Relaxed structures from a DFT study of Sc substituting for Al at the Σ5 (310)[001] symmetric tilt grain boundary in L12 Al3Sc

They can include metastable forms and reference structures, such as a clean host or a free molecule. Learned potentials proposed many of the starting structures, and made any amorphous part.

A bicrystal and its third vector (Al131Sc45), relaxed in r2SCAN:
176
Lattice="8.1732 0 0 4.0866 12.923 0.0051 0.0001 0.0116 29.1825" pbc="T T T"
Al 3.064 8.682 0.649
Al 7.151 8.682 0.649
Al 3.065 2.185 0.865
Al 7.151 2.185 0.865
Al 1.021 0.281 1.242
Al 5.108 0.282 1.246
Al 5.108 6.67 1.207
Al 9.194 6.667 1.209
Al 3.064 4.717 1.86
Al 7.152 4.718 1.86
Sc 7.151 11.266 1.945
Sc 11.238 11.266 1.945
Al 5.108 9.311 2.427
Al 9.194 9.309 2.429
Al 1.021 2.926 2.503
Al 5.108 2.923 2.504
Sc 3.065 7.357 3.213
Sc 7.151 7.357 3.213
Al 3.067 0.92 3.255
Al 7.149 0.92 3.255
Al 5.108 5.431 3.854
Al 9.194 5.432 3.855
Al 5.108 11.909 3.851
Al 9.194 11.909 3.85
Sc 3.064 3.519 4.535
Sc 7.151 3.519 4.535
Al 7.15 9.949 4.487
Al 11.238 9.95 4.487
Al 5.108 8.015 5.144
Al 9.194 8.015 5.142
Al 1.021 1.566 5.152
Al 5.108 1.566 5.155
Al 3.065 6.081 5.81
Al 7.151 6.081 5.81
Sc 7.151 12.545 5.787
Sc 11.237 12.545 5.787
Al 5.108 10.6 6.43
Al 9.194 10.597 6.43
Al 5.108 4.151 6.47
Al 9.194 4.152 6.469
Al 3.062 2.205 7.11
Al 7.153 2.205 7.11
Sc 3.067 8.657 7.1
Sc 7.148 8.657 7.1
Al 1.021 0.271 7.734
Al 5.108 0.273 7.734
Al 5.108 6.72 7.739
Al 9.194 6.722 7.737
Sc 3.066 4.783 8.419
Sc 7.15 4.783 8.419
Al 7.153 11.248 8.368
Al 11.236 11.248 8.368
Al 5.108 9.293 9.033
Al 9.194 9.291 9.024
Al 1.021 2.847 9.07
Al 5.108 2.844 9.064
Sc 3.069 0.899 9.676
Sc 7.147 0.899 9.677
Al 3.062 7.355 9.73
Al 7.154 7.355 9.731
Al 5.108 11.904 10.297
Al 9.194 11.893 10.324
Al 5.108 5.47 10.364
Al 9.194 5.47 10.356
Sc 7.146 9.951 10.89
Sc 11.243 9.951 10.89
Al 3.067 3.442 11.022
Al 7.149 3.442 11.022
Al 1.021 1.52 11.657
Al 5.108 1.519 11.676
Al 9.195 8.055 11.727
Al 5.108 8.057 11.76
Al 7.15 12.467 12.344
Al 11.239 12.467 12.345
Sc 3.052 6.036 12.367
Sc 7.164 6.036 12.368
Al 9.195 4.049 12.694
Al 5.108 4.062 12.703
Al 9.194 10.612 12.768
Al 5.108 10.676 12.785
Sc 3.058 2.259 13.804
Sc 7.157 2.258 13.804
Al 5.108 0.217 14.049
Al 1.021 0.208 14.056
Sc 3.117 8.896 14.116
Sc 7.1 8.894 14.115
Al 5.108 6.761 14.201
Al 9.195 6.839 14.213
Al 9.194 4.243 15.235
Al 5.107 4.221 15.251
Al 5.112 10.759 15.452
Sc 9.192 10.774 15.503
Al 3.065 6.24 15.798
Al 7.151 6.24 15.798
Al 7.124 12.691 15.883
Al 11.265 12.687 15.882
Al 5.108 8.199 16.458
Al 9.194 8.193 16.494
Sc 1.02 1.679 16.552
Sc 5.109 1.655 16.552
Al 3.061 3.624 17.027
Al 7.155 3.625 17.028
Al 7.113 10.017 17.156
Al 11.276 10.018 17.153
Sc 5.108 5.557 17.819
Sc 9.194 5.589 17.807
Al 5.107 12.032 17.88
Al 9.194 12.045 17.911
Al 3.056 1.049 18.476
Al 7.16 1.048 18.477
Al 3.07 7.504 18.459
Al 7.145 7.504 18.459
Al 1.021 3.001 19.092
Al 5.108 2.995 19.1
Sc 5.107 9.423 19.145
Sc 9.195 9.435 19.117
Al 3.062 4.934 19.752
Al 7.153 4.934 19.752
Al 7.143 11.386 19.781
Al 11.246 11.386 19.781
Sc 1.021 0.417 20.429
Sc 5.107 0.409 20.412
Al 5.108 6.864 20.415
Al 9.194 6.866 20.418
Al 3.065 2.355 21.049
Al 7.15 2.354 21.049
Al 3.064 8.792 21.075
Al 7.151 8.792 21.075
Sc 5.108 4.297 21.715
Sc 9.194 4.29 21.715
Al 5.108 10.74 21.723
Al 9.194 10.74 21.72
Al 3.064 6.228 22.351
Al 7.152 6.228 22.351
Al 7.151 12.681 22.35
Al 11.238 12.681 22.35
Al 1.021 1.708 22.987
Al 5.108 1.706 22.986
Sc 5.108 8.16 23.031
Sc 9.194 8.162 23.03
Al 3.064 3.661 23.656
Al 7.151 3.661 23.656
Al 7.151 10.101 23.678
Al 11.238 10.101 23.678
Al 5.108 5.592 24.348
Sc 5.108 12.057 24.284
Sc 9.194 12.056 24.287
Al 9.194 5.591 24.351
Al 3.065 1.053 24.915
Al 7.15 1.053 24.915
Al 3.064 7.483 24.97
Al 7.151 7.483 24.97
Sc 1.021 2.995 25.522
Sc 5.108 2.996 25.523
Al 5.108 9.509 25.622
Al 9.194 9.51 25.623
Al 7.151 11.428 26.259
Al 11.238 11.428 26.259
Al 3.064 4.888 26.373
Al 7.151 4.888 26.373
Al 1.021 0.472 26.93
Al 5.108 0.472 26.93
Sc 5.108 6.923 26.972
Sc 9.194 6.926 26.973
Al 3.065 8.912 27.296
Al 7.151 8.912 27.296
Al 3.065 2.285 27.401
Al 7.151 2.285 27.401
Sc 5.108 10.721 28.406
Sc 9.194 10.721 28.405
Al 7.152 12.764 28.637
Al 11.237 12.764 28.637
Sc 5.108 4.016 28.755
Sc 9.194 4.014 28.757
Al 3.064 6.148 28.801
Al 7.152 6.148 28.801

A bicrystal and its third vector (Al65Sc23), relaxed in r2SCAN:
88
Lattice="4.0866 0 0.0001 0 12.923 0.01 0.0004 0.0225 29.2346" pbc="T T T"
Al 3.065 8.682 0.652
Al 3.065 2.181 0.87
Al 1.022 0.281 1.247
Al 1.021 6.671 1.209
Al 3.065 4.717 1.864
Sc 3.065 11.268 1.95
Al 1.022 9.312 2.43
Al 1.022 2.926 2.509
Sc 3.065 7.357 3.216
Al 3.065 0.922 3.263
Al 1.022 5.433 3.857
Al 1.022 11.912 3.858
Sc 3.065 3.522 4.541
Al 3.065 9.952 4.492
Al 1.022 8.017 5.145
Al 1.022 1.568 5.165
Al 3.065 6.081 5.815
Sc 3.065 12.548 5.799
Al 1.022 10.602 6.436
Al 1.022 4.151 6.478
Al 3.065 2.207 7.12
Sc 3.065 8.66 7.101
Al 1.022 0.279 7.748
Al 1.022 6.722 7.742
Sc 3.065 4.782 8.428
Al 3.065 11.254 8.379
Al 1.022 9.292 9.027
Al 1.022 2.848 9.078
Sc 3.065 0.907 9.692
Al 3.065 7.355 9.732
Al 1.022 11.906 10.339
Al 1.022 5.477 10.369
Sc 3.065 9.949 10.885
Al 3.065 3.449 11.042
Al 1.022 1.525 11.695
Al 1.022 8.055 11.738
Sc 3.065 6.051 12.379
Al 3.065 12.456 12.398
Al 1.022 4.082 12.721
Al 1.022 10.627 12.779
Sc 3.065 2.3 13.826
Al 1.022 0.26 14.088
Sc 3.065 8.87 14.092
Al 1.022 6.796 14.235
Al 1.021 4.227 15.275
Sc 1.022 10.8 15.53
Al 3.065 6.231 15.831
Al 3.066 12.744 15.935
Al 1.022 8.192 16.526
Sc 1.022 1.681 16.599
Al 3.065 3.642 17.069
Al 3.065 10.025 17.233
Sc 1.022 5.585 17.85
Al 1.022 12.072 17.967
Al 3.065 1.078 18.537
Al 3.065 7.515 18.507
Al 1.022 3.022 19.144
Sc 1.022 9.451 19.169
Al 3.065 4.957 19.796
Al 3.065 11.411 19.844
Sc 1.022 0.44 20.487
Al 1.022 6.886 20.462
Al 3.066 2.379 21.104
Al 3.065 8.812 21.122
Sc 1.022 4.316 21.765
Al 1.022 10.759 21.774
Al 3.066 6.249 22.402
Al 3.065 12.702 22.407
Al 1.022 1.73 23.043
Sc 1.022 8.18 23.083
Al 3.065 3.685 23.71
Al 3.066 10.119 23.731
Sc 1.022 12.076 24.34
Al 1.022 5.614 24.402
Al 3.065 1.073 24.974
Al 3.066 7.504 25.025
Sc 1.022 3.017 25.58
Al 1.022 9.528 25.677
Al 3.065 11.447 26.315
Al 3.066 4.909 26.427
Al 1.022 0.492 26.988
Sc 1.022 6.942 27.027
Al 3.066 8.93 27.351
Al 3.065 2.304 27.457
Sc 1.022 10.74 28.464
Al 3.066 12.783 28.694
Sc 1.022 4.033 28.813
Al 3.066 6.166 28.855
